Relaxed surfaces of RbGaTe2 (C2/c)

Miller indices refer to the conventional cell with roughly a = 11.8 Å, b = 11.8 Å, c = 17.1 Å, beta = 100.0°. A slab's termination, or an adsorbate's site, needn't be the most stable one. Unless it was free, the lattice is the bulk crystal's, which may come from another functional.

A (110) slab (16 Ga, 16 Rb and 32 Te atoms), relaxed in r2SCAN+rVV10:
64
Lattice="8.3573 0 0 -2.0839 17.006 0 0 0 33.8442" pbc="T T F"
Te -0.099 4.955 7.98
Te 4.286 4.974 7.971
Ga 2.099 3.837 8.511
Te 2.135 1.589 9.74
Rb 6.257 2.216 9.707
Ga 0.022 5.974 10.389
Ga 4.177 5.961 10.39
Te 2.108 7.539 10.797
Te 6.269 7.517 10.771
Rb -0.17 15.421 11.423
Te 4.237 15.812 11.392
Rb 4.174 10.402 11.519
Rb 0.005 10.196 11.697
Ga 2.102 2.856 12.079
Te -0.094 4.22 12.318
Te 4.293 4.228 12.331
Te 6.331 12.722 13.218
Te 2.014 12.768 13.196
Ga 4.188 14.273 13.406
Te 2.12 1.014 13.948
Rb 6.271 1.475 13.879
Rb 2.098 6.313 14.6
Rb 6.272 6.449 14.611
Te 4.161 9.433 15.106
Te 0.008 9.445 15.24
Ga 2.101 11.094 15.221
Ga 6.245 11.06 15.246
Rb -0.015 14.751 15.673
Te 4.201 15.467 15.761
Ga 2.093 2.346 16.23
Te -0.08 3.775 16.268
Te 4.276 3.758 16.285
Te 1.998 12.224 17.56
Te 6.354 12.207 17.576
Ga 4.18 13.636 17.614
Te 2.073 0.515 18.083
Rb 6.288 1.231 18.171
Ga 0.028 4.922 18.598
Ga 4.172 4.888 18.623
Te 6.266 6.537 18.604
Te 2.113 6.548 18.739
Rb 0.002 9.533 19.233
Rb 4.175 9.669 19.244
Te 4.153 14.968 19.896
Rb 0.003 14.507 19.965
Ga 2.086 1.709 20.439
Te 4.259 3.214 20.648
Te -0.058 3.26 20.626
Te 1.981 11.754 21.513
Te 6.368 11.762 21.527
Ga 4.171 13.126 21.765
Rb 6.269 5.786 22.147
Rb 2.099 5.58 22.325
Rb 6.444 0.561 22.421
Te 2.037 0.17 22.452
Te 4.166 8.443 23.048
Te 0.005 8.465 23.073
Ga 2.097 10.021 23.454
Ga 6.252 10.007 23.455
Rb 0.017 13.766 24.137
Te 4.138 14.393 24.104
Ga 4.175 12.145 25.333
Te 1.987 11.008 25.873
Te 6.372 11.027 25.864

A (001) slab (8 Ga, 8 Rb and 16 Te atoms), relaxed in r2SCAN+rVV10:
32
Lattice="8.3573 0 0 0.0004 8.3573 0 0 0 30.4026" pbc="T T F"
Te 3.121 2.089 7.923
Te 3.119 6.267 7.877
Rb 7.325 2.089 8.653
Rb 7.327 6.269 8.845
Ga 3.129 4.205 9.494
Ga 3.129 8.33 9.495
Te 0.984 0.091 10.997
Te 5.285 0.092 10.981
Te 0.984 4.088 10.996
Te 5.285 4.088 10.98
Ga 1.07 6.268 12.414
Ga 5.203 6.268 12.397
Rb 3.134 2.092 13.314
Rb 7.316 2.091 13.43
Te 3.145 6.267 14.029
Te 7.307 6.267 13.991
Te 1.05 2.091 16.412
Te 5.213 2.09 16.373
Rb 1.042 6.266 16.972
Rb 5.223 6.265 17.088
Ga 3.155 2.089 18.006
Ga 7.288 2.089 17.988
Te 3.073 4.27 19.423
Te 7.374 4.269 19.406
Te 3.073 8.265 19.422
Te 7.374 8.266 19.405
Ga 5.229 0.027 20.908
Ga 5.229 4.152 20.909
Rb 1.031 2.088 21.557
Rb 1.033 6.268 21.75
Te 5.238 2.09 22.525
Te 5.236 6.269 22.479

A (023) slab (24 Ga, 24 Rb and 48 Te atoms), relaxed in r2SCAN+rVV10 with the first 44 atoms held:
96
Lattice="11.8193 0 0 2.9626 24.4775 0 0 0 29.6446" pbc="T T F"
Te 9.609 16.849 12.184
Ga 11.071 14.692 12.273
Ga 5.169 18.8 12.268
Te 3.699 16.651 12.373
Te 3.712 20.98 12.437
Rb 3.702 12.912 12.535
Rb 5.17 7.285 13.035
Te 8.122 23.695 13.133
Te 5.173 3.547 13.197
Ga 3.703 1.398 13.302
Ga 9.621 5.505 13.297
Te 11.083 3.348 13.386
Te 11.096 7.678 13.45
Rb 14.048 24.089 13.545
Rb 12.556 18.352 13.968
Te 6.654 10.404 14.165
Ga 8.14 12.582 14.307
Te 6.517 14.62 14.322
Te 12.701 14.604 14.306
Ga 8.147 16.655 14.334
Te 6.655 18.834 14.45
Rb 12.572 10.862 14.671
Rb 2.21 5.056 14.974
Te 11.09 21.561 15.195
Te 2.081 1.313 15.339
Te 8.265 1.298 15.323
Ga 6.642 3.336 15.338
Ga 9.597 23.74 15.311
Te 8.128 5.514 15.479
Rb 5.189 22.044 15.677
Rb 3.697 16.306 16.099
Te 3.686 8.239 16.195
Ga 5.161 10.412 16.347
Te 3.699 12.569 16.259
Ga 11.078 14.52 16.342
Te 9.609 12.371 16.448
Te 9.622 16.7 16.512
Rb 9.612 8.632 16.609
Rb 11.08 3.005 17.11
Te 14.032 19.415 17.207
Te 14.045 23.744 17.272
Ga 3.711 1.225 17.372
Ga 12.576 21.595 17.377
Te 8.135 23.546 17.46
Te 3.763 16.635 8.131
Te 3.552 21.102 8.078
Rb 11.573 0.075 8.424
Ga 4.684 18.919 8.689
Te 11.068 3.478 9.117
Te 11.232 7.858 9.098
Rb 12.113 11.273 9.444
Ga 10.07 5.713 9.729
Te 6.804 18.932 10.141
Te 12.63 14.62 10.159
Ga 2.17 16.857 10.248
Te 12.375 18.863 10.176
Rb 6.2 22.49 10.267
Ga 13.863 20.974 10.355
Rb 6.776 15.326 10.561
Te 12.257 22.965 10.557
Te 2.14 1.305 11.155
Te 2.435 5.573 11.187
Te 7.971 5.577 11.178
Ga 0.82 3.569 11.284
Rb 8.602 9.172 11.315
Ga 0.941 7.675 11.373
Rb 8.008 1.796 11.56
Te 2.544 9.654 11.617
Te 9.526 12.559 12.032
Rb 9.697 20.58 11.979
Te 5.256 3.358 17.613
Rb 8.047 19.815 17.665
Te 12.238 6.263 18.028
Rb 6.774 14.122 18.084
Rb 6.18 6.745 18.33
Ga 2.022 8.242 18.271
Ga 2.143 12.348 18.361
Te 6.811 10.34 18.466
Te 12.347 10.344 18.458
Te 12.641 14.613 18.49
Rb 8.006 0.592 19.084
Te 5.487 17.43 19.088
Ga 3.882 19.421 19.29
Rb 11.545 17.905 19.377
Ga 3.755 23.538 19.397
Te 2.152 1.298 19.486
Te 5.369 21.532 19.469
Te 10.94 21.463 19.504
Ga 4.712 10.204 19.916
Rb 2.669 4.645 20.201
Te 3.55 8.059 20.547
Te 3.714 12.44 20.527
Ga 13.06 21.476 20.955
Rb 3.209 15.843 21.22
Te 13.981 23.761 21.513
Te 2.374 19.293 21.566

A (101) slab (24 Ga, 24 Rb and 48 Te atoms), relaxed in r2SCAN+rVV10 with the first 48 atoms held:
96
Lattice="11.8188 0 0 0 22.4255 0 0 0 30.4544" pbc="T T F"
Rb 8.12 2.084 12.398
Rb 9.609 13.297 12.398
Ga 0.749 0.321 12.811
Te 2.211 2.504 12.786
Ga 5.16 11.533 12.811
Te 3.698 13.716 12.786
Te 9.604 9.596 12.908
Te 8.124 20.809 12.908
Te 3.695 9.399 13.099
Te 2.215 20.612 13.099
Te 9.607 5.279 13.221
Ga 11.07 7.462 13.196
Te 8.121 16.492 13.221
Ga 6.658 18.675 13.196
Rb 3.699 5.698 13.609
Rb 2.21 16.911 13.609
Rb 5.162 0.042 14.53
Rb 0.748 11.255 14.53
Te 11.088 0.549 14.985
Te 6.64 11.762 14.985
Ga 8.138 9.586 15.064
Ga 9.59 20.798 15.064
Te 0.88 7.552 15.227
Te 6.515 7.552 15.227
Te 5.029 18.765 15.227
Te 11.213 18.765 15.227
Ga 8.138 5.518 15.39
Ga 9.59 16.731 15.39
Te 6.64 3.342 15.469
Te 11.088 14.555 15.469
Rb 0.748 3.849 15.924
Rb 5.162 15.062 15.924
Rb 3.699 9.406 16.845
Rb 2.21 20.619 16.845
Te 9.607 9.825 17.233
Te 8.121 21.038 17.233
Ga 11.07 7.642 17.259
Ga 6.658 18.855 17.259
Te 3.695 5.705 17.356
Te 2.215 16.918 17.356
Te 9.604 5.508 17.547
Te 8.124 16.721 17.547
Ga 5.16 3.571 17.644
Ga 0.749 14.783 17.644
Te 3.698 1.388 17.669
Te 2.211 12.6 17.669
Rb 9.609 1.807 18.057
Rb 8.12 13.02 18.057
Te 2.377 2.338 8.448
Te 3.532 13.551 8.448
Rb 3.247 5.766 8.546
Rb 2.662 16.978 8.546
Te 3.662 9.206 8.811
Te 2.248 20.419 8.811
Ga 1.212 0.252 9.247
Ga 4.697 11.465 9.247
Rb 11.516 3.824 10.5
Rb 6.213 15.037 10.5
Te 5.397 0.226 10.734
Te 10.925 0.216 10.684
Ga 3.904 2.339 10.731
Te 0.513 11.439 10.734
Te 6.803 11.428 10.684
Ga 2.005 13.552 10.731
Te 5.535 4.315 10.773
Te 0.374 15.528 10.773
Ga 2.131 9.452 10.993
Ga 3.779 20.665 10.993
Te 0.807 7.18 11.062
Te 5.102 18.393 11.062
Rb 6.782 7.721 11.449
Rb 10.946 18.934 11.449
Rb 6.782 7.383 19.005
Rb 10.946 18.596 19.005
Te 0.807 7.924 19.392
Te 5.102 19.136 19.392
Ga 2.131 5.652 19.461
Ga 3.779 16.865 19.461
Ga 2.005 1.552 19.724
Te 0.513 3.665 19.72
Te 5.535 10.789 19.682
Ga 3.904 12.765 19.724
Te 5.397 14.878 19.72
Te 0.374 22.001 19.682
Te 6.803 3.676 19.77
Te 10.925 14.888 19.77
Rb 6.213 0.067 19.954
Rb 11.516 11.28 19.954
Ga 4.697 3.639 21.207
Ga 1.212 14.852 21.207
Te 3.662 5.898 21.643
Te 2.248 17.111 21.643
Rb 3.247 9.338 21.909
Rb 2.662 20.551 21.909
Te 3.532 1.553 22.007
Te 2.377 12.766 22.007

A (011) slab (24 Ga, 24 Rb and 48 Te atoms), relaxed in r2SCAN+rVV10 with the first 50 atoms held:
96
Lattice="11.8193 0 0 -2.947 20.6045 0 0 0 31.8634" pbc="T T F"
Te -0.724 14.84 12.221
Te 6.654 17.654 12.384
Ga 9.621 12.68 12.502
Te 5.173 10.74 12.791
Rb 0.752 18.202 12.789
Te -0.737 10.583 13.015
Rb 6.644 3.217 13.113
Ga 3.703 8.655 13.319
Te 0.75 3.685 13.439
Te 5.16 6.484 13.584
Ga 2.206 1.514 13.704
Rb -0.734 6.952 13.91
Te 3.699 20.19 14.008
Rb 2.21 12.571 14.234
Te -2.21 20.033 14.232
Ga 5.161 18.093 14.521
Te 8.128 13.12 14.639
Te 3.686 15.933 14.802
Ga 6.642 10.957 14.931
Rb -2.207 16.4 15.13
Te 2.081 8.974 15.332
Te 8.265 8.956 15.319
Rb 9.593 1.411 15.459
Ga 6.635 6.959 15.71
Te 3.692 1.979 15.836
Te 8.127 4.8 16.027
Ga 2.238 20.425 16.154
Rb 2.226 5.368 16.404
Te 0.608 18.428 16.544
Te 6.791 18.409 16.531
Rb -0.74 10.984 16.733
Ga 2.23 16.427 16.932
Te 5.186 11.451 17.062
Te 0.744 14.264 17.225
Ga 3.711 9.29 17.342
Te -0.737 7.351 17.631
Rb 6.662 14.812 17.629
Te 5.173 7.194 17.856
Rb -2.213 20.432 17.953
Ga 9.613 5.265 18.159
Te 6.66 0.296 18.28
Te 11.069 3.094 18.424
Ga 5.169 18.729 18.545
Rb 5.176 3.562 18.751
Te -2.21 16.801 18.848
Rb 8.12 9.182 19.075
Te 3.699 16.643 19.073
Ga -0.748 14.704 19.362
Te 2.219 9.73 19.479
Te 9.596 12.543 19.642
Te -0.52 14.237 7.887
Rb -0.265 6.514 8.826
Te -0.802 9.909 8.814
Ga -1.706 12.286 8.918
Te 0.58 3.065 9.12
Rb 8.735 15.938 9.711
Te 2.497 16.455 10.031
Te -2.237 19.356 10.018
Ga 1.719 1.055 10.137
Ga 0.936 14.464 10.152
Rb 4.093 19.47 10.319
Te 2.412 12.332 10.418
Te 8.001 12.408 10.384
Ga 0.796 10.399 10.892
Rb 3.252 4.789 11.018
Te 9.242 5.301 11.207
Te 2.105 8.132 11.265
Ga 10.905 3.377 11.382
Rb 8.047 8.829 11.502
Te 3.843 1.204 11.559
Te 9.422 1.264 11.707
Rb 5.054 14.378 11.788
Ga 8.059 19.86 12.136
Ga 0.813 7.524 19.728
Rb 3.818 13.006 20.075
Te 2.397 5.515 20.157
Te 7.976 5.576 20.304
Rb 0.825 18.555 20.361
Ga 0.914 3.402 20.482
Te 6.767 19.252 20.598
Te 2.577 1.479 20.657
Rb 8.567 1.99 20.845
Ga 8.077 16.985 20.971
Te 6.46 15.052 21.445
Rb 4.78 7.914 21.544
Te 0.871 14.976 21.48
Ga 10.101 5.724 21.726
Ga 7.936 12.92 21.712
Te -0.71 8.028 21.846
Te 6.376 10.929 21.833
Rb 0.138 11.446 22.152
Te 11.239 3.715 22.743
Ga -1.241 15.098 22.945
Rb 0.265 0.265 23.037
Te -2.145 17.475 23.049
Te 9.392 13.146 23.976

A (111) slab (16 Ga, 16 Rb and 32 Te atoms), relaxed in r2SCAN+rVV10:
64
Lattice="8.3573 0 0 -2.0843 19.8464 0 0 0 28.9061" pbc="T T F"
Ga 2.087 9.544 8.541
Te -0.116 10.803 8.546
Te 4.272 10.836 8.549
Te 2.133 7.045 8.76
Rb 6.254 13.954 8.774
Rb 1.846 3.267 8.892
Rb 2.054 13.783 8.923
Rb 6.239 7.44 9.043
Te 6.367 3.865 9.249
Te -0.01 0.209 9.427
Te 4.089 0.343 9.498
Te 4.125 16.337 10.109
Te -0.008 16.386 10.104
Ga 6.27 1.53 10.32
Ga 2.081 17.928 10.704
Ga 6.214 17.853 10.72
Ga 0.006 10.815 11.242
Ga 4.168 10.826 11.242
Ga 2.103 7.259 11.44
Te 6.267 12.189 12.075
Te -0.105 8.425 12.196
Te 4.294 8.447 12.214
Te 2.085 12.139 12.188
Te 2.142 4.828 12.296
Rb 1.983 1.136 12.51
Rb 6.259 5.194 12.58
Te 6.337 1.748 13
Te 6.343 17.906 13.344
Te 1.972 17.964 13.329
Rb -0.003 14.877 13.628
Rb 4.157 14.997 13.701
Ga 4.169 19.198 13.948
Ga 2.103 5.045 14.958
Rb 2.116 9.246 15.205
Rb 6.276 9.367 15.278
Te -0.071 6.338 15.562
Te 4.301 6.279 15.577
Te 2.02 2.649 15.906
Rb 0.013 19.049 16.326
Rb 6.374 3.26 16.396
Te 4.13 19.415 16.61
Te 4.187 12.104 16.718
Te 1.979 15.796 16.693
Te 6.377 15.818 16.71
Te 0.006 12.054 16.831
Ga 4.17 16.984 17.466
Ga 2.104 13.417 17.665
Ga 6.267 13.428 17.664
Ga 4.191 6.315 18.202
Ga 0.059 6.39 18.186
Ga 2.087 2.867 18.586
Te 2.148 7.906 18.798
Te 6.281 7.858 18.802
Te 4.268 4.054 19.408
Te 0.009 4.187 19.479
Te 1.99 0.532 19.657
Rb 0.034 16.803 19.863
Rb 6.511 1.13 20.014
Rb 4.218 10.46 19.983
Rb 0.018 10.289 20.132
Te 4.14 17.198 20.146
Te 2.001 13.407 20.357
Te 6.388 13.44 20.36
Ga 4.186 14.699 20.365

A (110) slab (16 Ga, 16 Rb and 32 Te atoms), relaxed in r2SCAN+rVV10:
64
Lattice="8.3573 0 0 -2.0839 17.006 0 0 0 31.6393" pbc="T T F"
Te 1.991 13.633 7.854
Te 6.351 13.651 7.863
Te 2.031 2.328 8.522
Rb 6.515 2.61 8.641
Ga 4.166 14.609 8.678
Rb 2.101 7.478 9.939
Te 0.006 10.484 9.936
Ga 6.246 12.065 9.941
Te 4.159 10.451 9.971
Ga 2.095 12.086 9.957
Rb 0.011 15.971 10.046
Rb 6.267 7.674 10.258
Te 4.125 16.465 10.463
Ga 2.082 3.313 10.836
Te 4.272 4.798 11.031
Te -0.069 4.85 11.069
Te 6.38 13.284 12.245
Te 1.976 13.284 12.269
Ga 4.18 14.637 12.409
Te 2.059 1.543 12.8
Rb 6.295 2.262 12.933
Ga 4.176 5.925 13.4
Ga 0.022 5.963 13.439
Te 2.115 7.564 13.68
Te 6.261 7.52 13.873
Rb 0.007 10.571 13.951
Rb 4.173 10.709 13.97
Rb -0.008 15.411 14.511
Te 4.188 15.984 14.653
Ga 2.087 2.844 15.059
Te 4.259 4.242 15.382
Te -0.068 4.267 15.407
Te 6.341 12.739 16.232
Te 2.014 12.764 16.257
Ga 4.186 14.162 16.58
Te 2.086 1.022 16.986
Rb 6.282 1.595 17.128
Rb 2.101 6.297 17.669
Rb 6.266 6.435 17.688
Te 0.013 9.486 17.766
Te 4.158 9.442 17.959
Ga 6.251 11.043 18.2
Ga 2.097 11.081 18.239
Rb -0.021 14.744 18.706
Te 4.214 15.463 18.84
Ga 2.094 2.369 19.23
Te -0.106 3.722 19.394
Te 4.298 3.722 19.37
Te 2.001 12.208 20.609
Te 6.342 12.156 20.57
Ga 4.191 13.693 20.804
Te 2.149 0.541 21.176
Rb 0.007 9.332 21.382
Rb 6.262 1.035 21.593
Ga 0.027 4.941 21.698
Ga 4.178 4.92 21.682
Te 6.268 6.522 21.703
Te 2.114 6.555 21.668
Rb 4.172 9.528 21.7
Ga 2.108 2.397 22.961
Rb -0.241 14.396 22.998
Te 4.242 14.678 23.118
Te -0.078 3.355 23.776
Te 4.282 3.373 23.785

A (10-2) slab (24 Ga, 24 Rb and 48 Te atoms), relaxed in r2SCAN+rVV10 with the first 44 atoms held:
96
Lattice="11.8188 0 0 0 26.7021 0 0 0 28.0529" pbc="T T F"
Ga 8.138 6.442 12
Ga 3.68 19.793 12
Te 9.604 4.287 12.064
Rb 3.699 8.229 12.118
Te 2.215 17.638 12.064
Rb 8.12 21.58 12.118
Rb 9.609 0.543 12.2
Rb 2.21 13.894 12.2
Ga 2.229 2.329 12.318
Te 3.695 4.485 12.254
Ga 9.59 15.68 12.318
Te 8.124 17.836 12.254
Te 3.698 0.17 12.632
Te 8.121 13.521 12.632
Te 0.731 10.868 13.563
Te 11.088 24.219 13.563
Ga 11.07 8.703 13.866
Ga 0.749 22.054 13.866
Rb 6.657 2.921 13.968
Te 0.88 6.676 14.026
Te 6.515 6.676 14.026
Rb 5.162 16.272 13.968
Te 5.303 20.027 14.026
Te 10.939 20.027 14.026
Rb 6.657 10.43 14.085
Rb 5.162 23.782 14.085
Ga 11.07 4.649 14.187
Ga 0.749 18 14.187
Te 0.731 2.483 14.49
Te 11.088 15.834 14.49
Te 3.698 13.181 15.421
Te 8.121 26.532 15.421
Ga 2.229 11.022 15.735
Ga 9.59 24.373 15.735
Te 3.695 8.866 15.799
Te 8.124 22.217 15.799
Rb 3.699 5.122 15.935
Rb 9.609 12.808 15.853
Rb 8.12 18.473 15.935
Rb 2.21 26.159 15.853
Te 9.604 9.064 15.989
Te 2.215 22.415 15.989
Ga 8.138 6.909 16.053
Ga 3.68 20.26 16.053
Te 3.634 4.19 8.028
Te 8.185 17.541 8.028
Te 7.961 13.084 8.295
Te 3.857 26.435 8.295
Ga 2.726 1.952 8.756
Ga 9.093 15.303 8.756
Rb 7.082 9.67 8.871
Rb 4.737 23.021 8.871
Te 6.576 6.365 9.89
Te 5.243 19.716 9.89
Ga 5.238 4.125 10.15
Ga 6.58 17.476 10.15
Te 0.601 2.044 10.203
Te 6.858 2.122 10.232
Te 11.218 15.395 10.203
Te 4.961 15.473 10.232
Rb 0.63 5.677 10.327
Rb 11.189 19.028 10.327
Ga 5.364 0.036 10.558
Rb 10.581 11.862 10.597
Ga 6.455 13.387 10.558
Rb 1.237 25.213 10.597
Te 4.857 11.422 10.957
Te 6.961 24.773 10.957
Te 9.687 8.542 11.597
Te 2.132 21.893 11.597
Te 9.687 4.809 16.456
Te 2.132 18.16 16.456
Te 4.857 1.929 17.096
Te 6.961 15.28 17.096
Rb 10.581 1.489 17.456
Ga 5.364 13.315 17.495
Rb 1.237 14.84 17.456
Ga 6.455 26.666 17.495
Rb 0.63 7.674 17.726
Rb 11.189 21.025 17.726
Te 6.858 11.229 17.821
Te 4.961 24.58 17.821
Ga 5.238 9.226 17.903
Te 0.601 11.307 17.85
Ga 6.58 22.577 17.903
Te 11.218 24.658 17.85
Te 6.576 6.986 18.163
Te 5.243 20.337 18.163
Rb 7.082 3.681 19.182
Rb 4.737 17.032 19.182
Ga 2.726 11.399 19.297
Ga 9.093 24.75 19.297
Te 7.961 0.267 19.758
Te 3.857 13.618 19.758
Te 3.634 9.161 20.025
Te 8.185 22.512 20.025

A (11-1) slab (16 Ga, 16 Rb and 32 Te atoms), relaxed in r2SCAN+rVV10 with the first 24 atoms held:
64
Lattice="8.3573 0 0 -2.0835 18.0061 0 0 0 30.8191" pbc="T T F"
Rb 6.281 0.681 12.751
Te 2.085 0.017 12.985
Ga 2.106 10.913 13.408
Ga 6.252 10.896 13.414
Te -0.092 3.624 13.987
Te 4.278 3.614 13.993
Te 0.009 9.408 13.963
Te 4.17 9.387 13.971
Ga 2.089 2.251 14.376
Ga 4.185 14.271 14.377
Rb 2.092 6.497 15.035
Rb 6.272 6.624 14.995
Te 1.994 12.993 14.972
Te 6.368 12.982 14.974
Te 4.189 16.505 15.784
Rb -0.002 15.994 15.982
Rb 6.276 2.012 16.713
Te 2.085 1.501 16.911
Te -0.094 5.024 17.721
Te 4.28 5.013 17.722
Rb 0.002 11.382 17.7
Rb 4.182 11.509 17.659
Ga 2.089 3.735 18.318
Ga 4.185 15.756 18.318
Te 4.197 13.438 7.889
Rb -0.247 13.4 8.024
Rb 4.047 17.018 8.699
Te 0.054 16.709 9.02
Te -0.091 2.157 9.845
Te 4.262 2.166 9.85
Rb 4.171 8.661 10.317
Ga 2.088 0.821 10.43
Rb -0.001 8.533 10.391
Ga 4.177 12.953 10.358
Te 2 11.531 10.87
Te 6.342 11.51 10.879
Te 2.098 5.811 11.142
Te 6.26 5.797 11.167
Ga 0.015 4.2 11.401
Ga 4.165 4.195 11.413
Te 4.206 15.097 11.92
Rb 0.011 14.542 11.992
Te 6.261 8.604 18.737
Te 2.101 8.578 18.762
Te 1.987 14.434 18.767
Te 6.367 14.408 18.775
Ga -0.01 7.089 19.276
Ga 4.193 7.072 19.283
Te 4.212 17.993 19.795
Rb -0.023 17.342 20.093
Rb 6.272 3.578 20.661
Te 2.087 2.923 20.864
Ga 6.254 13.825 21.307
Ga 2.094 13.861 21.299
Ga 2.087 5.344 21.565
Te 0.013 12.302 21.744
Te 4.156 12.278 21.74
Te -0.153 6.508 21.923
Te 4.33 6.502 21.93
Ga 4.188 16.615 21.961
Rb 2.088 9.423 22.269
Rb 6.266 9.568 22.258
Te 1.97 15.903 22.942
Te 6.384 15.861 22.96

A (11-2) slab (16 Ga, 16 Rb and 32 Te atoms), relaxed in r2SCAN+rVV10 with the first 18 atoms held:
64
Lattice="8.3573 0 0 -2.0832 22.3365 0 0 0 29.5742" pbc="T T F"
Te 0.01 13.448 12.412
Te 4.171 13.431 12.427
Rb 6.282 4.851 14.338
Ga 4.185 20.92 14.265
Rb 2.092 11.099 14.437
Rb 6.272 11.203 14.355
Te -0.092 8.04 14.463
Te 4.278 8.033 14.472
Te 6.273 1.163 14.784
Te 2.085 4.311 14.79
Rb 4.182 16.712 15.137
Te 1.996 19.777 15.102
Te 6.367 19.77 15.111
Rb 2.076 0.623 15.236
Rb 0.003 16.608 15.22
Ga 2.089 6.89 15.309
Te 2.104 14.38 17.147
Te 6.265 14.362 17.162
Te 4.193 18.092 8.415
Ga 4.189 15.588 8.535
Te 2.012 14.281 8.708
Te 6.361 14.276 8.719
Rb -0.001 17.413 8.871
Rb 0.009 11.225 9.411
Rb 4.195 11.332 9.41
Te -0.019 5.249 11.035
Te 4.255 5.188 11.078
Te 2.122 9.086 11.063
Te 6.268 9.055 11.075
Ga 4.188 18.239 11.106
Rb 6.436 2.112 11.219
Ga 2.103 14.677 11.378
Ga 6.257 14.667 11.392
Te 2.029 1.666 11.557
Te 4.18 20.753 11.59
Ga 4.176 7.608 11.88
Ga 0.035 7.652 11.87
Te 1.995 17.167 12.038
Te 6.374 17.159 12.046
Ga 2.092 4.152 12.135
Rb 0.014 20.609 12.087
Ga 6.266 1.322 17.439
Rb 6.26 7.202 17.488
Te 4.28 10.644 17.536
Te -0.099 10.652 17.529
Ga 2.098 20.203 17.694
Ga 6.24 20.158 17.704
Te 6.328 3.808 18.018
Te 2.094 7.057 17.984
Ga 0.017 13.144 18.183
Ga 4.172 13.133 18.196
Rb 1.922 3.362 18.355
Te 0.019 0.225 18.539
Te 4.103 0.286 18.496
Ga 2.087 9.572 18.468
Te 4.153 18.725 18.511
Te 0.007 18.756 18.5
Rb 2.08 16.479 20.165
Rb 6.266 16.585 20.163
Rb 6.275 10.398 20.704
Te -0.086 13.534 20.856
Te 4.262 13.529 20.866
Ga 2.086 12.223 21.039
Te 2.081 9.718 21.159

A (10-1) slab (16 Ga, 16 Rb and 32 Te atoms), relaxed in r2SCAN+rVV10 with the first 28 atoms held:
64
Lattice="11.8188 0 0 0 19.0677 0 0 0 26.6145" pbc="T T F"
Ga 5.16 5.32 11.339
Ga 0.749 14.854 11.339
Rb 9.609 1.215 11.839
Rb 8.12 10.749 11.839
Te 6.64 7.431 11.908
Te 11.088 16.965 11.908
Te 3.698 0.702 12.091
Te 2.211 10.236 12.091
Rb 0.748 6.824 12.217
Rb 5.162 16.358 12.217
Ga 2.229 2.813 12.648
Ga 3.68 12.346 12.648
Te 9.604 4.713 13.181
Te 8.124 14.247 13.181
Te 3.695 4.821 13.434
Te 2.215 14.354 13.434
Ga 8.138 6.721 13.967
Ga 9.59 16.255 13.967
Rb 6.657 2.71 14.397
Rb 11.071 12.244 14.397
Te 9.607 8.832 14.524
Te 8.121 18.365 14.524
Te 0.731 2.103 14.707
Te 5.179 11.637 14.707
Rb 3.699 8.319 14.775
Rb 2.21 17.853 14.775
Ga 11.07 4.214 15.276
Ga 6.658 13.748 15.276
Te 3.909 1.886 7.86
Te 2 11.42 7.86
Ga 2.752 3.713 9.127
Ga 3.158 13.247 9.127
Te 3.588 6.101 9.363
Rb 4.583 9.464 9.435
Te 2.322 15.635 9.363
Rb 1.327 18.997 9.435
Rb 9.229 5.83 9.597
Rb 8.499 15.364 9.597
Te 10.731 8.954 9.751
Te 6.997 18.488 9.751
Ga 5.34 1.295 10.07
Ga 0.569 10.829 10.07
Te 0.617 3.375 10.555
Te 5.292 12.909 10.555
Te 6.774 3.397 10.683
Te 10.955 12.931 10.683
Te 0.864 6.136 15.932
Te 5.045 15.67 15.932
Te 6.527 6.159 16.059
Te 11.201 15.693 16.059
Ga 11.249 8.239 16.545
Ga 6.479 17.773 16.545
Te 4.822 0.58 16.863
Te 1.088 10.114 16.863
Rb 3.32 3.704 17.018
Rb 2.589 13.238 17.018
Rb 10.492 0.07 17.18
Rb 7.236 9.604 17.18
Te 9.497 3.432 17.252
Te 8.231 12.966 17.252
Ga 8.661 5.82 17.487
Ga 9.067 15.354 17.487
Te 9.819 7.647 18.755
Te 7.909 17.181 18.755

A (021) slab (16 Ga, 16 Rb and 32 Te atoms), relaxed in r2SCAN+rVV10 with the first 26 atoms held:
64
Lattice="11.8193 0 0 2.9626 17.8825 0 0 0 28.6994" pbc="T T F"
Te 8.265 7.145 12.253
Te 2.081 7.167 12.261
Te 12.563 12.771 12.651
Ga 5.169 17.427 12.713
Rb 6.662 13.409 12.892
Rb 11.08 9.48 13.066
Ga 6.635 5.329 13.17
Te 5.186 10.019 13.256
Te 9.609 15.653 13.527
Te 3.699 15.562 13.786
Te 8.127 3.337 14.06
Ga 3.711 8.015 14.11
Rb 2.226 3.985 14.269
Rb 12.556 17.803 14.43
Te 3.692 0.569 14.64
Ga 11.071 13.773 14.589
Te 11.083 6.226 14.913
Te 5.173 6.135 15.172
Te 9.596 11.769 15.444
Ga 8.147 16.459 15.53
Rb 3.702 12.308 15.634
Rb 8.12 8.379 15.808
Ga 9.613 4.361 15.987
Te 2.219 9.017 16.049
Te 6.517 14.643 16.446
Te 12.701 14.621 16.439
Te 3.549 17.586 7.81
Te 9.405 2.451 9.04
Rb 2.882 2.114 9.13
Te 5.35 8.161 9.279
Ga 4.718 16.017 9.365
Ga 10.917 0.636 9.861
Te 3.858 13.715 10.013
Rb 9.939 14.007 10.145
Rb 2.811 10.403 10.525
Te 8.453 10.929 10.717
Te 6.815 16.68 10.722
Ga 4.169 6.59 10.827
Te 12.427 16.547 10.793
Rb 6.887 1.12 11.398
Te 4.952 4.225 11.405
Ga 6.815 9.122 11.351
Rb 10.635 4.617 11.501
Ga 14.027 14.793 11.785
Te 0.653 1.491 11.915
Te 11.167 2.415 16.784
Ga 12.574 6.995 16.915
Rb 4.147 17.171 17.199
Rb 4.932 2.786 17.302
Ga 7.967 12.666 17.349
Te 9.83 17.563 17.294
Te 2.355 5.241 17.907
Ga 10.613 15.198 17.872
Te 7.967 5.108 17.977
Te 6.329 10.859 17.982
Rb 11.971 11.385 18.175
Rb 4.843 7.781 18.554
Te 10.924 8.073 18.687
Ga 0.903 3.27 18.839
Ga 10.064 5.771 19.335
Te 9.432 13.627 19.421
Rb 8.938 1.791 19.569
Te 2.414 1.455 19.66
Te 11.233 4.202 20.889
